Relaxed surfaces of AlAs7 (P213)

Miller indices refer to the conventional cell with roughly a = 9.6 Å. A slab's termination, or an adsorbate's site, needn't be the most stable one. Unless it was free, the lattice is the bulk crystal's, which may come from another functional.

A (100) slab (8 Al and 56 As atoms), relaxed in r2SCAN+rVV10 with the first 36 atoms held:
64
Lattice="9.3119 0 0 0 9.3119 0 0 0 32.7459" pbc="T T F"
Al 4.412 4.412 11.473
As 1.67 1.769 11.616
As 6.326 2.887 11.818
Al 9.068 0.244 11.961
As 0.8 3.856 12.517
As 7.503 6.446 12.558
As 2.887 4.757 13.387
As 2.866 0.841 13.525
As 5.497 7.503 13.507
As 0.101 7.642 13.486
As 3.815 2.848 14.583
As 9.211 2.986 14.603
As 6.446 5.497 14.564
As 6.425 0.101 14.703
As 1.808 1.79 15.532
As 8.512 8.512 15.573
Al 0.244 4.9 16.129
As 2.986 7.542 16.272
As 7.642 6.425 16.474
Al 4.9 9.068 16.617
As 6.464 2.866 17.214
As 3.856 5.456 17.173
As 1.769 4.555 18.043
As 4.555 1.67 18.142
As 8.471 1.808 18.163
As 1.79 8.471 18.181
As 7.522 3.815 19.22
As 0.841 6.464 19.239
As 4.757 6.326 19.259
As 7.542 9.211 19.359
As 5.456 0.8 20.229
As 2.848 7.522 20.188
Al 4.412 4.412 20.785
As 1.67 1.769 20.928
As 6.326 2.887 21.13
Al 9.068 0.244 21.273
As 3.259 6.954 6.811
As 6.419 2.488 7.82
As 4.396 5.269 8.166
As 1.601 7.729 8.456
Al 4.314 8.358 8.479
As 8.48 1.659 8.839
As 4.537 1.416 8.945
As 2.735 4.021 9.43
As 7.416 3.677 9.747
As 1.246 5.893 10.016
As 5.013 6.602 10.11
As 7.57 9.136 10.113
As 2.812 7.657 10.704
As 5.501 0.749 11.067
As 0.845 3.907 21.679
As 7.468 6.311 22.042
As 2.914 4.832 22.632
As 0.357 7.366 22.636
As 5.902 8.074 22.73
As 2.76 0.979 22.999
As 7.391 0.635 23.316
As 9.193 3.24 23.801
As 3.824 2.997 23.907
Al 8.97 5.61 24.267
As 6.257 6.239 24.29
As 9.052 8.699 24.58
As 1.763 2.168 24.926
As 7.915 7.014 25.935
